Relaxed surfaces of HfS (P-6m2)

Miller indices refer to the conventional cell with roughly a = 3.4 Å, c = 3.4 Å. A slab's termination, or an adsorbate's site, needn't be the most stable one. Unless it was free, the lattice is the bulk crystal's, which may come from another functional.

A (10-10) slab (3 Hf and 3 S atoms), relaxed in RPBE with the first 3 atoms held:
6
Lattice="3.42 0 0 0 3.4778 0 0 0 21.9109" pbc="T T F"
Hf 0 0 6.262
S 1.71 1.739 7.24
Hf 1.71 0 9.212
S 0 1.739 10.219
Hf 0 0 12.181
S 1.71 1.739 13.21

A (10-10) slab with N added as an adsorbate (12 Hf, 1 N and 12 S atoms), relaxed in RPBE with the first 12 atoms held:
25
Lattice="0 6.9555 0 -6.84 -3.4778 0 0 0 21.9109" pbc="T T F"
S -5.13 -1.739 6.22
S -5.13 1.739 6.22
S -1.71 1.739 6.22
S -1.71 5.217 6.22
Hf -3.42 0 7.249
Hf 0 0 7.249
Hf -3.42 3.478 7.249
Hf 0 3.478 7.249
S -3.42 -1.739 9.212
S -3.42 1.739 9.212
S 0 1.739 9.212
S 0 5.217 9.212
Hf -5.13 0 10.209
Hf -1.713 0 10.233
Hf -5.13 3.478 10.181
Hf -1.707 3.478 10.233
S -5.13 -1.779 12.125
S -5.13 1.779 12.124
S -1.71 1.739 12.236
S -1.71 5.217 12.237
Hf -6.794 3.478 13.064
Hf -3.465 3.477 13.064
Hf -6.718 0 13.276
Hf -3.542 0.001 13.278
N -5.131 0 14.457

A (10-10) slab (5 Hf and 5 S atoms), relaxed in r2SCAN with the first 4 atoms held:
10
Lattice="3.3928 0 0 0 3.4351 0 0 0 27.7324" pbc="T T F"
S 0 1.718 11.418
Hf 0 0 13.377
S 1.696 1.718 14.356
Hf 1.696 0 16.315
Hf 0 0 7.514
S 1.696 1.718 8.47
Hf 1.696 0 10.412
S 0 1.718 17.293
Hf 0 0 19.241
S 1.696 1.718 20.253

A (10-11) slab (7 Hf and 7 S atoms), relaxed in r2SCAN with the first 6 atoms held:
14
Lattice="3.3928 0 0 1.6964 4.5203 0 0 0 28.7693" pbc="T T F"
S 3.393 1.369 11.966
Hf 1.696 3.311 12.338
S 3.393 3.98 14.199
Hf 3.393 1.401 14.571
S 1.696 2.07 16.431
Hf 3.393 4.012 16.804
S 1.696 0.686 7.446
Hf 3.393 2.524 7.975
S 1.696 3.263 9.741
Hf 1.696 0.707 10.068
S 3.393 0.165 18.642
Hf 1.696 2.121 19.076
S 3.393 2.803 21.02
Hf 3.393 0.261 21.138

A (10-12) slab (11 Hf and 11 S atoms), relaxed in r2SCAN with the first 10 atoms held:
22
Lattice="3.3928 0 0 0 6.8069 0 0 0 30.8167" pbc="T T F"
S 0 6.025 11.948
Hf 1.696 0.93 12.937
S 1.696 3.488 13.431
Hf 0 5.201 14.42
S 0 0.952 14.914
Hf 1.696 2.664 15.903
S 1.696 5.222 16.397
Hf 0 0.127 17.385
S 0 2.685 17.88
Hf 1.696 4.398 18.868
S 1.696 0.404 7.447
Hf 0 1.714 8.608
S 0 4.293 8.955
Hf 1.696 6.004 9.897
S 1.696 1.761 10.533
Hf 0 3.496 11.43
S 1.696 0.147 19.389
Hf 0 1.861 20.404
S 0 4.405 20.782
Hf 1.696 6.06 21.888
S 1.696 1.875 22.405
Hf 0 3.832 23.168

A (30-31) slab (15 Hf and 15 S atoms), relaxed in r2SCAN with the first 12 atoms held:
30
Lattice="3.3928 0 0 1.6964 10.7161 0 0 0 28.6573" pbc="T T F"
S 3.393 0.578 11.738
Hf 1.696 5.801 12.209
S 3.393 3.881 12.68
Hf 1.696 9.105 13.151
S 3.393 7.185 13.622
Hf 3.393 1.692 14.093
S 3.393 10.488 14.564
Hf 3.393 4.996 15.035
S 1.696 3.075 15.506
Hf 3.393 8.299 15.977
S 1.696 6.379 16.448
Hf 1.696 0.887 16.919
Hf 1.696 10.66 7.692
S 3.393 8.791 7.914
Hf 3.393 3.326 8.471
S 1.696 1.418 8.93
Hf 3.393 6.609 9.368
S 1.696 4.708 9.863
Hf 3.393 9.923 10.292
S 1.696 7.963 10.787
Hf 1.696 2.515 11.263
S 1.696 9.684 17.391
Hf 1.696 4.208 17.869
S 3.393 2.256 18.296
Hf 1.696 7.524 18.803
S 3.393 5.568 19.356
Hf 3.393 0.081 19.737
S 3.393 8.87 20.261
Hf 3.393 3.322 20.546
S 1.696 1.477 21.166

A (31-40) slab (15 Hf and 15 S atoms), relaxed in r2SCAN with the first 12 atoms held:
30
Lattice="3.4351 0 0 0 12.2329 0 0 0 26.9522" pbc="T T F"
S 1.718 11.292 11.303
Hf 0 4.234 11.575
S 1.718 2.352 12.118
Hf 0 7.528 12.39
S 1.718 5.646 12.933
Hf 0 10.821 13.204
S 1.718 8.939 13.748
Hf 0 1.882 14.019
S 1.718 0 14.563
Hf 0 5.175 14.834
S 1.718 3.293 15.378
Hf 0 8.469 15.649
Hf 0 0.086 7.764
S 1.718 10.426 7.917
Hf 0 3.344 8.289
S 1.718 1.512 8.932
Hf 0 6.478 9.164
S 1.718 4.686 9.717
Hf 0 9.932 9.867
S 1.718 7.999 10.407
Hf 0 0.955 10.779
S 1.718 6.568 16.174
Hf 0 11.851 16.493
S 1.718 9.944 16.987
Hf 0 2.827 17.274
S 1.718 0.955 17.913
Hf 0 6.067 18.076
Hf 0 9.089 18.625
S 1.718 4.22 18.687
S 1.718 7.486 19.568

A (20-21) slab (12 Hf and 12 S atoms), relaxed in r2SCAN with the first 10 atoms held:
24
Lattice="3.3928 0 0 1.6964 7.4722 0 0 0 30.0837" pbc="T T F"
S 3.393 0.039 11.777
Hf 1.696 5.161 12.903
S 3.393 3.197 13.128
Hf 3.393 0.848 14.254
S 3.393 6.356 14.479
Hf 3.393 4.006 15.605
S 1.696 2.042 15.83
Hf 3.393 7.164 16.955
S 1.696 5.2 17.181
Hf 1.696 2.851 18.306
S 3.393 5.514 7.666
Hf 1.696 7.4 7.67
Hf 3.393 3.17 8.838
S 1.696 1.233 9.093
Hf 3.393 6.342 10.166
S 1.696 4.333 10.413
Hf 1.696 2.005 11.547
S 3.393 0.896 18.544
Hf 1.696 6.028 19.668
S 3.393 4.041 19.852
Hf 3.393 1.722 21.022
S 3.393 7.187 21.315
Hf 3.393 4.818 22.222
S 1.696 2.905 22.618

A (30-32) slab (15 Hf and 15 S atoms), relaxed in r2SCAN with the first 10 atoms held:
30
Lattice="3.3928 0 0 0 11.8632 0 0 0 26.9113" pbc="T T F"
Hf 1.696 1.529 11.754
S 0 11.415 11.754
S 1.696 6.975 12.605
Hf 0 8.952 12.605
S 0 2.535 13.456
Hf 1.696 4.513 13.456
Hf 0 0.073 14.306
S 1.696 9.959 14.306
S 0 5.52 15.157
Hf 1.696 7.497 15.157
S 1.696 9.833 7.463
Hf 0 11.713 7.671
S 0 5.48 8.282
Hf 1.696 7.369 8.48
S 1.696 1.032 9.219
Hf 0 2.996 9.188
Hf 1.696 10.416 10.029
S 0 8.414 10.078
S 1.696 3.969 10.881
Hf 0 5.972 10.868
S 1.696 1.082 16
Hf 0 3.074 16.024
S 0 8.502 16.811
Hf 1.696 10.502 16.891
Hf 0 6.077 17.716
S 1.696 4.049 17.791
Hf 1.696 1.601 18.457
S 0 11.509 18.689
Hf 0 9.023 19.229
S 1.696 7.083 19.445

A (21-30) slab (14 Hf and 14 S atoms), relaxed in r2SCAN with the first 12 atoms held:
28
Lattice="3.4351 0 0 0 8.9765 0 0 0 29.8074" pbc="T T F"
Hf 0 3.847 11.942
S 1.718 1.924 12.312
Hf 0 7.053 13.053
S 1.718 5.129 13.423
Hf 0 1.282 14.163
S 1.718 8.335 14.534
Hf 0 4.488 15.274
S 1.718 2.565 15.644
Hf 0 7.694 16.384
S 1.718 5.771 16.755
Hf 0 1.924 17.495
S 1.718 0 17.865
Hf 0 0.021 7.778
S 1.718 7.088 7.754
Hf 0 3.088 8.584
S 1.718 1.292 9.122
Hf 0 6.437 9.654
S 1.718 4.472 10.02
Hf 0 0.611 10.893
S 1.718 7.646 11.206
Hf 0 5.113 18.589
S 1.718 3.181 18.962
Hf 0 8.403 19.752
S 1.718 6.464 20.052
Hf 0 2.531 20.823
S 1.718 0.617 21.31
Hf 0 5.496 21.625
S 1.718 3.818 22.416

A (30-32) slab (30 Hf and 30 S atoms), relaxed in r2SCAN with the first 24 atoms held:
60
Lattice="3.3928 0 0 0 23.7264 0 0 0 27.7621" pbc="T T F"
Hf 1.696 1.529 11.754
S 0 11.415 11.754
Hf 1.696 13.392 11.754
S 0 23.278 11.754
S 1.696 6.975 12.605
Hf 0 8.952 12.605
S 1.696 18.838 12.605
Hf 0 20.815 12.605
S 0 2.535 13.456
Hf 1.696 4.513 13.456
S 0 14.399 13.456
Hf 1.696 16.376 13.456
Hf 0 0.073 14.306
S 1.696 9.959 14.306
Hf 0 11.936 14.306
S 1.696 21.822 14.306
S 0 5.52 15.157
Hf 1.696 7.497 15.157
S 0 17.383 15.157
Hf 1.696 19.36 15.157
S 1.696 1.08 16.008
Hf 0 3.057 16.008
S 1.696 12.943 16.008
Hf 0 14.92 16.008
S 1.696 21.665 7.469
Hf 0 23.545 7.676
S 0 5.453 8.297
S 0 17.296 8.303
Hf 1.696 7.333 8.517
Hf 1.696 19.192 8.489
S 1.696 1.024 9.21
Hf 0 2.99 9.204
S 1.696 12.918 9.156
Hf 0 14.803 9.335
Hf 1.696 10.429 10.047
Hf 1.696 22.265 10.032
S 0 8.468 10.084
S 0 20.26 10.079
S 1.696 3.968 10.89
Hf 0 5.996 10.871
S 1.696 15.836 10.929
Hf 0 17.821 10.881
S 0 8.502 16.823
S 0 20.361 16.838
Hf 1.696 10.499 16.872
Hf 1.696 22.359 16.895
Hf 0 6.065 17.714
S 1.696 15.927 17.659
Hf 0 17.926 17.746
S 1.696 4.04 17.778
Hf 1.696 1.606 18.463
S 0 11.47 18.642
Hf 1.696 13.504 18.568
S 0 23.371 18.679
Hf 0 9.005 19.263
Hf 0 20.902 19.275
S 1.696 7.062 19.439
S 1.696 18.949 19.55
Hf 1.696 16.454 20.073
S 0 14.513 20.296

A (21-31) slab (15 Hf and 15 S atoms), relaxed in r2SCAN with the first 14 atoms held:
30
Lattice="4.8282 0 0 -1.1322 6.7121 0 0 0 30.6745" pbc="T T F"
Hf 1.252 1.969 11.727
S 3.666 1.54 12.607
Hf 3.696 4.14 12.784
S 1.282 3.711 13.664
Hf 1.312 6.31 13.84
S 3.726 5.881 14.721
Hf 0.06 1.768 14.897
S 2.474 1.339 15.778
Hf 2.504 3.938 15.954
S 0.09 3.51 16.834
Hf 0.12 6.109 17.01
S 2.534 5.68 17.891
Hf 3.696 1.567 18.067
S 1.282 1.138 18.948
Hf 3.676 6.523 7.795
S 1.298 6.254 8.319
Hf 2.496 2.124 8.592
S 0.067 1.759 9.416
Hf 0.03 4.359 9.59
S 2.478 3.902 10.491
Hf 2.507 6.517 10.672
S 0.087 6.07 11.558
Hf 1.308 3.744 19.14
S 3.738 3.318 20.013
Hf 3.749 5.93 20.177
S 1.301 5.447 21.105
Hf 2.51 1.394 21.257
S 0.1 0.885 22.146
Hf 0.202 3.408 22.222
S 2.585 3.079 23.165

A (21-33) slab (15 Hf and 15 S atoms), relaxed in r2SCAN with the first 10 atoms held:
30
Lattice="4.8282 0 0 -1.1921 8.897 0 0 0 26.2936" pbc="T T F"
S 1.282 4.7 11.486
Hf 3.696 3.73 11.619
S 0.09 7.775 12.283
Hf 2.504 6.805 12.416
S 0.09 1.953 13.08
Hf 2.504 0.982 13.213
S 3.726 5.028 13.878
Hf 1.312 4.057 14.01
S 2.534 8.102 14.675
Hf 0.12 7.132 14.808
S 0.041 7.083 7.405
Hf 2.311 6.156 7.813
S 0.102 1.314 8.223
Hf 2.425 0.243 8.494
S 3.643 4.324 9.061
Hf 1.214 3.398 9.265
S 2.473 7.434 9.931
Hf 0.057 6.452 9.996
S 2.482 1.625 10.674
Hf 0.079 0.665 10.772
S 2.527 2.275 15.443
Hf 0.122 1.286 15.631
S 1.338 5.344 16.252
Hf 3.752 4.373 16.425
Hf 2.606 7.415 17.16
S 0.162 8.4 17.157
Hf 2.52 1.723 17.876
S 0.084 2.548 17.938
Hf 1.48 4.614 18.634
S 3.738 5.664 18.752
